Relaxed crystal structures

Bi31MoAs16S32 (Pm), relaxed in r2SCAN+rVV10:
{"group": "Pm", "cell": {"a": 10.848, "b": 16.17, "c": 12.667, "beta": 112.96}, "sites": [["Mo", "1a", 0.1123, 0, 0.4027], ["Bi", "2c", 0.0855, 0.2452, 0.3962], ["Bi", "1b", 0.0853, 0.5, 0.3976], ["Bi", "1a", 0.9161, 0, 0.5997], ["Bi", "2c", 0.9136, 0.2501, 0.6031], ["Bi", "1b", 0.9116, 0.5, 0.602], ["Bi", "1a", 0.275, 0, 0.8346], ["Bi", "2c", 0.272, 0.2491, 0.8351], ["Bi", "1b", 0.2727, 0.5, 0.832], ["Bi", "1a", 0.7317, 0, 0.1693], ["Bi", "2c", 0.7268, 0.25, 0.1663], ["Bi", "1b", 0.725, 0.5, 0.1658], ["Bi", "2c", 0.5889, 0.1241, 0.3967], ["Bi", "2c", 0.5863, 0.3748, 0.3976], ["Bi", "2c", 0.4165, 0.1227, 0.5996], ["Bi", "2c", 0.4102, 0.374, 0.6018], ["Bi", "2c", 0.7741, 0.1246, 0.8322], ["Bi", "2c", 0.7728, 0.3742, 0.8333], ["Bi", "2c", 0.2273, 0.1231, 0.1702], ["Bi", "2c", 0.2249, 0.3752, 0.1689], ["As", "1a", 0.1162, 0, 0.0089], ["As", "2c", 0.1152, 0.2487, 0.0125], ["As", "1b", 0.1142, 0.5, 0.009], ["As", "1a", 0.8859, 0, 0.9912], ["As", "2c", 0.8844, 0.2488, 0.9924], ["As", "1b", 0.8838, 0.5, 0.9911], ["As", "2c", 0.6161, 0.1244, 0.0087], ["As", "2c", 0.6137, 0.3746, 0.0073], ["As", "2c", 0.3867, 0.1245, 0.9938], ["As", "2c", 0.384, 0.3751, 0.9916], ["S", "1a", 0.3355, 0, 0.4211], ["S", "2c", 0.3303, 0.2493, 0.4198], ["S", "1b", 0.3295, 0.5, 0.4206], ["S", "1a", 0.6715, 0, 0.5793], ["S", "2c", 0.6694, 0.2496, 0.5794], ["S", "1b", 0.668, 0.5, 0.5806], ["S", "1a", 0.4747, 0, 0.7633], ["S", "2c", 0.4679, 0.2475, 0.7607], ["S", "1b", 0.4729, 0.5, 0.7632], ["S", "1a", 0.528, 0, 0.2352], ["S", "2c", 0.5266, 0.2501, 0.2362], ["S", "1b", 0.525, 0.5, 0.2359], ["S", "2c", 0.833, 0.1229, 0.4188], ["S", "2c", 0.8306, 0.3755, 0.4207], ["S", "2c", 0.1643, 0.1101, 0.5585], ["S", "2c", 0.1666, 0.3735, 0.5792], ["S", "2c", 0.9751, 0.1253, 0.7634], ["S", "2c", 0.9737, 0.3739, 0.7644], ["S", "2c", 0.0367, 0.1111, 0.2527], ["S", "2c", 0.0245, 0.374, 0.2366]]}

Bi31MoAs16S31Cl (Pm), relaxed in r2SCAN+rVV10:
{"group": "Pm", "cell": {"a": 10.877, "b": 16.184, "c": 12.629, "beta": 112.82}, "sites": [["Mo", "1a", 0.106, 0, 0.4069], ["Bi", "2c", 0.0864, 0.2444, 0.3964], ["Bi", "1b", 0.0837, 0.5, 0.3975], ["Bi", "1a", 0.9181, 0, 0.5862], ["Bi", "2c", 0.9135, 0.2498, 0.6025], ["Bi", "1b", 0.9105, 0.5, 0.6011], ["Bi", "1a", 0.2751, 0, 0.8366], ["Bi", "2c", 0.2691, 0.2479, 0.8385], ["Bi", "1b", 0.2727, 0.5, 0.8307], ["Bi", "1a", 0.7332, 0, 0.1735], ["Bi", "2c", 0.7259, 0.2498, 0.1667], ["Bi", "1b", 0.7245, 0.5, 0.1646], ["Bi", "2c", 0.5881, 0.124, 0.4], ["Bi", "2c", 0.5873, 0.3746, 0.3968], ["Bi", "2c", 0.4207, 0.1285, 0.6096], ["Bi", "2c", 0.4087, 0.3758, 0.5994], ["Bi", "2c", 0.779, 0.1238, 0.8302], ["Bi", "2c", 0.7737, 0.3744, 0.8324], ["Bi", "2c", 0.2263, 0.1238, 0.1702], ["Bi", "2c", 0.2254, 0.3755, 0.1682], ["As", "1a", 0.1172, 0, 0.0095], ["As", "2c", 0.1153, 0.2489, 0.0121], ["As", "1b", 0.1139, 0.5, 0.0079], ["As", "1a", 0.8873, 0, 0.991], ["As", "2c", 0.8847, 0.2485, 0.991], ["As", "1b", 0.8843, 0.5, 0.9908], ["As", "2c", 0.6173, 0.1236, 0.0099], ["As", "2c", 0.6135, 0.3741, 0.0066], ["As", "2c", 0.3888, 0.1239, 0.9965], ["As", "2c", 0.3844, 0.3755, 0.9912], ["Cl", "1a", 0.3463, 0, 0.4096], ["S", "2c", 0.3309, 0.2497, 0.4205], ["S", "1b", 0.3288, 0.5, 0.4211], ["S", "1a", 0.6756, 0, 0.5776], ["S", "2c", 0.6705, 0.2506, 0.5812], ["S", "1b", 0.6686, 0.5, 0.5818], ["S", "1a", 0.4755, 0, 0.7647], ["S", "2c", 0.468, 0.2472, 0.7623], ["S", "1b", 0.4737, 0.5, 0.7632], ["S", "1a", 0.5292, 0, 0.2378], ["S", "2c", 0.5264, 0.2506, 0.2365], ["S", "1b", 0.5248, 0.5, 0.2351], ["S", "2c", 0.8297, 0.1245, 0.4165], ["S", "2c", 0.8303, 0.376, 0.4191], ["S", "2c", 0.1689, 0.1114, 0.562], ["S", "2c", 0.1675, 0.3743, 0.5805], ["S", "2c", 0.9772, 0.1246, 0.7601], ["S", "2c", 0.9745, 0.3739, 0.764], ["S", "2c", 0.0356, 0.1118, 0.253], ["S", "2c", 0.0258, 0.3739, 0.237]]}

Bi31MoAs16S32 (Pm), relaxed in r2SCAN+rVV10:
{"group": "Pm", "cell": {"a": 10.729, "b": 16.177, "c": 12.735, "beta": 112.61}, "sites": [["Mo", "1a", 0.7812, 0, 0.1426], ["Bi", "1a", 0.0826, 0, 0.4107], ["Bi", "2c", 0.0841, 0.2527, 0.4027], ["Bi", "1b", 0.0823, 0.5, 0.3927], ["Bi", "1a", 0.9173, 0, 0.6165], ["Bi", "2c", 0.9132, 0.2477, 0.6089], ["Bi", "1b", 0.9134, 0.5, 0.6046], ["Bi", "1a", 0.2823, 0, 0.8349], ["Bi", "2c", 0.2804, 0.2454, 0.8376], ["Bi", "1b", 0.2694, 0.5, 0.8356], ["Bi", "2c", 0.7323, 0.2497, 0.1647], ["Bi", "1b", 0.7256, 0.5, 0.1672], ["Bi", "2c", 0.5972, 0.1185, 0.3826], ["Bi", "2c", 0.588, 0.3725, 0.3961], ["Bi", "2c", 0.4167, 0.1253, 0.5944], ["Bi", "2c", 0.4144, 0.3744, 0.5991], ["Bi", "2c", 0.7556, 0.1307, 0.8341], ["Bi", "2c", 0.7723, 0.3775, 0.8345], ["Bi", "2c", 0.2072, 0.1208, 0.1666], ["Bi", "2c", 0.2293, 0.374, 0.1678], ["As", "1a", 0.1085, 0, 0.003], ["As", "2c", 0.1151, 0.2483, 0.0106], ["As", "1b", 0.1178, 0.5, 0.0113], ["As", "1a", 0.8735, 0, -0.0214], ["As", "2c", 0.8824, 0.2524, 0.9915], ["As", "1b", 0.8857, 0.5, 0.9944], ["As", "2c", 0.6329, 0.1178, 0.0162], ["As", "2c", 0.616, 0.3753, 0.0085], ["As", "2c", 0.3976, 0.1209, 0.9971], ["As", "2c", 0.3842, 0.3739, 0.991], ["S", "1a", 0.3275, 0, 0.4192], ["S", "2c", 0.3271, 0.2472, 0.4143], ["S", "1b", 0.3302, 0.5, 0.4189], ["S", "1a", 0.666, 0, 0.5749], ["S", "2c", 0.6624, 0.2474, 0.5731], ["S", "1b", 0.6652, 0.5, 0.5768], ["S", "1a", 0.476, 0, 0.7572], ["S", "2c", 0.4755, 0.2504, 0.7599], ["S", "1b", 0.4666, 0.5, 0.756], ["S", "1a", 0.6051, 0, 0.2322], ["S", "2c", 0.5279, 0.2488, 0.2335], ["S", "1b", 0.5246, 0.5, 0.2365], ["S", "2c", 0.8484, 0.1292, 0.4328], ["S", "2c", 0.8353, 0.3745, 0.4235], ["S", "2c", 0.172, 0.1276, 0.5806], ["S", "2c", 0.1655, 0.3714, 0.5743], ["S", "2c", 0.9705, 0.1251, 0.7695], ["S", "2c", 0.9756, 0.3771, 0.7675], ["S", "2c", -0.0026, 0.1125, 0.2308], ["S", "2c", 0.0253, 0.375, 0.2366]]}

Bi31ScAs16S32 (Pm), no spin, relaxed in r2SCAN+rVV10:
{"group": "Pm", "cell": {"a": 10.822, "b": 16.213, "c": 12.623, "beta": 112.35}, "sites": [["Sc", "1a", 0.7308, 0, 0.2213], ["Bi", "1a", 0.0964, 0, 0.4084], ["Bi", "2c", 0.0881, 0.2501, 0.3989], ["Bi", "1b", 0.0898, 0.5, 0.3953], ["Bi", "1a", 0.9125, 0, 0.6141], ["Bi", "2c", 0.9168, 0.248, 0.6118], ["Bi", "1b", 0.9106, 0.5, 0.5953], ["Bi", "1a", 0.2792, 0, 0.8397], ["Bi", "2c", 0.2784, 0.2479, 0.8337], ["Bi", "1b", 0.273, 0.5, 0.8279], ["Bi", "2c", 0.7318, 0.2521, 0.1676], ["Bi", "1b", 0.728, 0.5, 0.1628], ["Bi", "2c", 0.5843, 0.1249, 0.3914], ["Bi", "2c", 0.589, 0.375, 0.3966], ["Bi", "2c", 0.4166, 0.1256, 0.6021], ["Bi", "2c", 0.414, 0.3751, 0.5993], ["Bi", "2c", 0.7567, 0.1223, 0.8605], ["Bi", "2c", 0.7709, 0.3726, 0.833], ["Bi", "2c", 0.2255, 0.1242, 0.1666], ["Bi", "2c", 0.2289, 0.3747, 0.162], ["As", "1a", 0.1099, 0, 0.0089], ["As", "2c", 0.115, 0.2481, 0.0068], ["As", "1b", 0.1156, 0.5, 0.0038], ["As", "1a", 0.8882, 0, 0.0154], ["As", "2c", 0.8878, 0.2527, 0.9979], ["As", "1b", 0.8848, 0.5, 0.9859], ["As", "2c", 0.6326, 0.1136, 0.0358], ["As", "2c", 0.616, 0.3749, 0.0059], ["As", "2c", 0.3946, 0.1257, 0.9948], ["As", "2c", 0.3851, 0.3759, 0.9872], ["S", "1a", 0.3353, 0, 0.4209], ["S", "2c", 0.332, 0.2494, 0.4189], ["S", "1b", 0.3346, 0.5, 0.4189], ["S", "1a", 0.6625, 0, 0.5709], ["S", "2c", 0.6684, 0.2454, 0.5734], ["S", "1b", 0.6719, 0.5, 0.5843], ["S", "1a", 0.474, 0, 0.7626], ["S", "2c", 0.4772, 0.25, 0.7623], ["S", "1b", 0.4756, 0.5, 0.7602], ["S", "1a", 0.5115, 0, 0.2294], ["S", "2c", 0.5263, 0.2543, 0.2345], ["S", "1b", 0.5289, 0.5, 0.2358], ["S", "2c", 0.8171, 0.1132, 0.384], ["S", "2c", 0.835, 0.3769, 0.4227], ["S", "2c", 0.1718, 0.1256, 0.5818], ["S", "2c", 0.1712, 0.3747, 0.5801], ["S", "2c", 0.9638, 0.1219, 0.7644], ["S", "2c", 0.9743, 0.3689, 0.7615], ["S", "2c", 0.0266, 0.1241, 0.2403], ["S", "2c", 0.03, 0.3754, 0.2365]]}

Bi31TcAs16S31Cl (Pm), relaxed in r2SCAN+rVV10:
{"group": "Pm", "cell": {"a": 10.875, "b": 16.167, "c": 12.614, "beta": 112.74}, "sites": [["Tc", "1a", 0.1016, 0, 0.4054], ["Bi", "2c", 0.0868, 0.2439, 0.3975], ["Bi", "1b", 0.0834, 0.5, 0.3973], ["Bi", "1a", 0.924, 0, 0.5809], ["Bi", "2c", 0.9148, 0.25, 0.6041], ["Bi", "1b", 0.9099, 0.5, 0.6007], ["Bi", "1a", 0.2744, 0, 0.8366], ["Bi", "2c", 0.2683, 0.2479, 0.8391], ["Bi", "1b", 0.2721, 0.5, 0.8314], ["Bi", "1a", 0.7318, 0, 0.1712], ["Bi", "2c", 0.7255, 0.2495, 0.1664], ["Bi", "1b", 0.7241, 0.5, 0.1648], ["Bi", "2c", 0.5896, 0.1229, 0.4018], ["Bi", "2c", 0.5876, 0.3743, 0.397], ["Bi", "2c", 0.4214, 0.1277, 0.6083], ["Bi", "2c", 0.4087, 0.3755, 0.5994], ["Bi", "2c", 0.7799, 0.1237, 0.8285], ["Bi", "2c", 0.7737, 0.3742, 0.8331], ["Bi", "2c", 0.2269, 0.1226, 0.1716], ["Bi", "2c", 0.2255, 0.3752, 0.1691], ["As", "1a", 0.1169, 0, 0.0094], ["As", "2c", 0.1155, 0.2481, 0.0137], ["As", "1b", 0.1141, 0.5, 0.0089], ["As", "1a", 0.8867, 0, 0.9898], ["As", "2c", 0.8844, 0.2477, 0.9912], ["As", "1b", 0.8843, 0.5, 0.9913], ["As", "2c", 0.616, 0.1239, 0.0086], ["As", "2c", 0.6132, 0.3742, 0.0066], ["As", "2c", 0.3881, 0.1238, 0.9968], ["As", "2c", 0.3843, 0.3754, 0.9918], ["Cl", "1a", 0.349, 0, 0.4142], ["S", "2c", 0.3305, 0.2491, 0.4197], ["S", "1b", 0.3283, 0.5, 0.4207], ["S", "1a", 0.6801, 0, 0.5772], ["S", "2c", 0.6715, 0.2505, 0.5819], ["S", "1b", 0.6689, 0.5, 0.583], ["S", "1a", 0.4755, 0, 0.7646], ["S", "2c", 0.4663, 0.2469, 0.7615], ["S", "1b", 0.4725, 0.5, 0.7626], ["S", "1a", 0.5291, 0, 0.2378], ["S", "2c", 0.5266, 0.2504, 0.2372], ["S", "1b", 0.5244, 0.5, 0.2354], ["S", "2c", 0.8305, 0.1248, 0.4156], ["S", "2c", 0.8304, 0.3764, 0.419], ["S", "2c", 0.1684, 0.1077, 0.5586], ["S", "2c", 0.1671, 0.3735, 0.58], ["S", "2c", 0.9789, 0.1249, 0.7602], ["S", "2c", 0.975, 0.3739, 0.7648], ["S", "2c", 0.0365, 0.1082, 0.2564], ["S", "2c", 0.0254, 0.3734, 0.2375]]}

Bi31TcAs16S32 (Pm), relaxed in r2SCAN+rVV10:
{"group": "Pm", "cell": {"a": 10.848, "b": 16.153, "c": 12.659, "beta": 112.95}, "sites": [["Tc", "1a", 0.111, 0, 0.4031], ["Bi", "2c", 0.0866, 0.2441, 0.3972], ["Bi", "1b", 0.0851, 0.5, 0.3973], ["Bi", "1a", 0.9165, 0, 0.5958], ["Bi", "2c", 0.914, 0.2501, 0.6035], ["Bi", "1b", 0.9116, 0.5, 0.602], ["Bi", "1a", 0.2751, 0, 0.8348], ["Bi", "2c", 0.2715, 0.2491, 0.8356], ["Bi", "1b", 0.2724, 0.5, 0.8325], ["Bi", "1a", 0.732, 0, 0.1696], ["Bi", "2c", 0.7269, 0.2499, 0.1661], ["Bi", "1b", 0.7248, 0.5, 0.1658], ["Bi", "2c", 0.5881, 0.1244, 0.3963], ["Bi", "2c", 0.5865, 0.3749, 0.3977], ["Bi", "2c", 0.4196, 0.1214, 0.5999], ["Bi", "2c", 0.4102, 0.3735, 0.6018], ["Bi", "2c", 0.7746, 0.1244, 0.8314], ["Bi", "2c", 0.7728, 0.3741, 0.8336], ["Bi", "2c", 0.2282, 0.1223, 0.1712], ["Bi", "2c", 0.225, 0.375, 0.1699], ["As", "1a", 0.1164, 0, 0.0088], ["As", "2c", 0.1155, 0.2481, 0.0138], ["As", "1b", 0.1143, 0.5, 0.0097], ["As", "1a", 0.886, 0, 0.9909], ["As", "2c", 0.8843, 0.2483, 0.9926], ["As", "1b", 0.8837, 0.5, 0.9913], ["As", "2c", 0.6161, 0.1244, 0.0085], ["As", "2c", 0.6134, 0.3746, 0.007], ["As", "2c", 0.387, 0.1245, 0.9943], ["As", "2c", 0.3839, 0.3751, 0.9921], ["S", "1a", 0.3301, 0, 0.4234], ["S", "2c", 0.3307, 0.2485, 0.4197], ["S", "1b", 0.3292, 0.5, 0.4204], ["S", "1a", 0.6712, 0, 0.5782], ["S", "2c", 0.6698, 0.2496, 0.5796], ["S", "1b", 0.6684, 0.5, 0.5813], ["S", "1a", 0.4767, 0, 0.7649], ["S", "2c", 0.4665, 0.2471, 0.7603], ["S", "1b", 0.4719, 0.5, 0.7626], ["S", "1a", 0.5275, 0, 0.2351], ["S", "2c", 0.5265, 0.2505, 0.236], ["S", "1b", 0.5247, 0.5, 0.2358], ["S", "2c", 0.832, 0.1232, 0.418], ["S", "2c", 0.8307, 0.3758, 0.4206], ["S", "2c", 0.1649, 0.1065, 0.5552], ["S", "2c", 0.1661, 0.3726, 0.5784], ["S", "2c", 0.9753, 0.125, 0.7626], ["S", "2c", 0.9741, 0.3737, 0.7649], ["S", "2c", 0.0389, 0.1072, 0.256], ["S", "2c", 0.0243, 0.3735, 0.2371]]}

Bi31MoAs16SeS31 (Pm), relaxed in r2SCAN+rVV10:
{"group": "Pm", "cell": {"a": 10.861, "b": 16.18, "c": 12.678, "beta": 112.92}, "sites": [["Mo", "1a", 0.1068, 0, 0.4014], ["Bi", "2c", 0.086, 0.2451, 0.3963], ["Bi", "1b", 0.0853, 0.5, 0.3976], ["Bi", "1a", 0.9179, 0, 0.6008], ["Bi", "2c", 0.9142, 0.2503, 0.6034], ["Bi", "1b", 0.9111, 0.5, 0.6017], ["Bi", "1a", 0.2757, 0, 0.8351], ["Bi", "2c", 0.2718, 0.2494, 0.8362], ["Bi", "1b", 0.2728, 0.5, 0.8327], ["Bi", "1a", 0.7319, 0, 0.1682], ["Bi", "2c", 0.7269, 0.2501, 0.1658], ["Bi", "1b", 0.7249, 0.5, 0.1657], ["Bi", "2c", 0.592, 0.1243, 0.397], ["Bi", "2c", 0.5867, 0.3748, 0.3976], ["Bi", "2c", 0.417, 0.1242, 0.6015], ["Bi", "2c", 0.4096, 0.3744, 0.6018], ["Bi", "2c", 0.7745, 0.1246, 0.8318], ["Bi", "2c", 0.7724, 0.3745, 0.8329], ["Bi", "2c", 0.2265, 0.1236, 0.1693], ["Bi", "2c", 0.2244, 0.3752, 0.1686], ["As", "1a", 0.1163, 0, 0.0088], ["As", "2c", 0.1144, 0.2492, 0.0118], ["As", "1b", 0.1138, 0.5, 0.009], ["As", "1a", 0.8861, 0, 0.9907], ["As", "2c", 0.8838, 0.2491, 0.9916], ["As", "1b", 0.8835, 0.5, 0.9909], ["As", "2c", 0.616, 0.1247, 0.0082], ["As", "2c", 0.6135, 0.3748, 0.0073], ["As", "2c", 0.3871, 0.1245, 0.9941], ["As", "2c", 0.3843, 0.3753, 0.9923], ["Se", "1a", 0.339, 0, 0.413], ["S", "2c", 0.3309, 0.2495, 0.4206], ["S", "1b", 0.3293, 0.5, 0.4207], ["S", "1a", 0.6738, 0, 0.5796], ["S", "2c", 0.6701, 0.2495, 0.5794], ["S", "1b", 0.6678, 0.5, 0.5802], ["S", "1a", 0.4747, 0, 0.7633], ["S", "2c", 0.4676, 0.2487, 0.7617], ["S", "1b", 0.4722, 0.5, 0.7633], ["S", "1a", 0.5302, 0, 0.2354], ["S", "2c", 0.5277, 0.2501, 0.2365], ["S", "1b", 0.5255, 0.5, 0.2364], ["S", "2c", 0.8361, 0.1227, 0.4195], ["S", "2c", 0.8308, 0.3755, 0.4209], ["S", "2c", 0.1646, 0.11, 0.5581], ["S", "2c", 0.1662, 0.3737, 0.579], ["S", "2c", 0.9756, 0.1256, 0.7637], ["S", "2c", 0.9732, 0.3742, 0.7642], ["S", "2c", 0.0354, 0.1116, 0.2518], ["S", "2c", 0.0248, 0.3739, 0.2369]]}

Bi31TcAs16TeS31 (Pm), relaxed in r2SCAN+rVV10:
{"group": "Pm", "cell": {"a": 10.883, "b": 16.175, "c": 12.698, "beta": 112.89}, "sites": [["Tc", "1a", 0.1011, 0, 0.4], ["Bi", "2c", 0.088, 0.2434, 0.3976], ["Bi", "1b", 0.0844, 0.5, 0.3971], ["Bi", "1a", 0.9221, 0, 0.5975], ["Bi", "2c", 0.9158, 0.251, 0.6046], ["Bi", "1b", 0.9101, 0.5, 0.6011], ["Bi", "1a", 0.2767, 0, 0.8356], ["Bi", "2c", 0.271, 0.2502, 0.8384], ["Bi", "1b", 0.2721, 0.5, 0.8341], ["Bi", "1a", 0.7331, 0, 0.1671], ["Bi", "2c", 0.727, 0.2503, 0.1646], ["Bi", "1b", 0.7241, 0.5, 0.1659], ["Bi", "2c", 0.5972, 0.1254, 0.3975], ["Bi", "2c", 0.587, 0.3748, 0.3979], ["Bi", "2c", 0.4222, 0.1259, 0.6065], ["Bi", "2c", 0.4081, 0.3747, 0.6018], ["Bi", "2c", 0.7761, 0.1243, 0.8297], ["Bi", "2c", 0.771, 0.3749, 0.8324], ["Bi", "2c", 0.2259, 0.1244, 0.1668], ["Bi", "2c", 0.2228, 0.3751, 0.1692], ["As", "1a", 0.1166, 0, 0.0075], ["As", "2c", 0.112, 0.2503, 0.0107], ["As", "1b", 0.1128, 0.5, 0.01], ["As", "1a", 0.8866, 0, 0.989], ["As", "2c", 0.882, 0.2489, 0.9898], ["As", "1b", 0.8825, 0.5, 0.9909], ["As", "2c", 0.616, 0.1249, 0.0073], ["As", "2c", 0.6124, 0.3752, 0.0072], ["As", "2c", 0.3879, 0.1245, 0.9945], ["As", "2c", 0.3842, 0.3759, 0.9942], ["Te", "1a", 0.3401, 0, 0.4059], ["S", "2c", 0.3326, 0.249, 0.4224], ["S", "1b", 0.328, 0.5, 0.4204], ["S", "1a", 0.6781, 0, 0.5786], ["S", "2c", 0.6716, 0.2495, 0.5797], ["S", "1b", 0.6672, 0.5, 0.58], ["S", "1a", 0.4769, 0, 0.7653], ["S", "2c", 0.4666, 0.2513, 0.7641], ["S", "1b", 0.47, 0.5, 0.7632], ["S", "1a", 0.5338, 0, 0.2359], ["S", "2c", 0.5289, 0.2503, 0.2366], ["S", "1b", 0.5254, 0.5, 0.2372], ["S", "2c", 0.8406, 0.123, 0.4197], ["S", "2c", 0.8305, 0.3757, 0.4211], ["S", "2c", 0.1664, 0.1063, 0.5545], ["S", "2c", 0.1648, 0.3734, 0.578], ["S", "2c", 0.9772, 0.1259, 0.7631], ["S", "2c", 0.9722, 0.3746, 0.7645], ["S", "2c", 0.0363, 0.1084, 0.254], ["S", "2c", 0.0243, 0.373, 0.2378]]}
